Relaxed surfaces of TaS2In3 (R3m)

Miller indices refer to the conventional cell with roughly a = 3.3 Å, c = 42.7 Å. A slab's termination, or an adsorbate's site, needn't be the most stable one. Unless it was free, the lattice is the bulk crystal's, which may come from another functional.

A (0001) slab (3 In, 2 S and 1 Ta atoms), relaxed in r2SCAN+rVV10 with the first atom held:
6
Lattice="3.3097 0 0 -1.6548 2.8663 0 0 0 26.2382" pbc="T T F"
In 0 1.911 12.958
In 0 0 7.463
In 1.655 0.955 10.163
S 0 1.911 15.712
Ta 0 0 17.272
S 0 1.911 18.811

A (0001) slab (3 In, 2 S and 1 Ta atoms), relaxed in r2SCAN+rVV10 with the first atom held:
6
Lattice="3.3097 0 0 -1.6548 2.8663 0 0 0 26.2431" pbc="T T F"
In 0 0 13.285
S 0 0 7.43
Ta 1.655 0.955 8.969
S 0 0 10.53
In 1.655 0.955 16.08
In 0 1.911 18.787
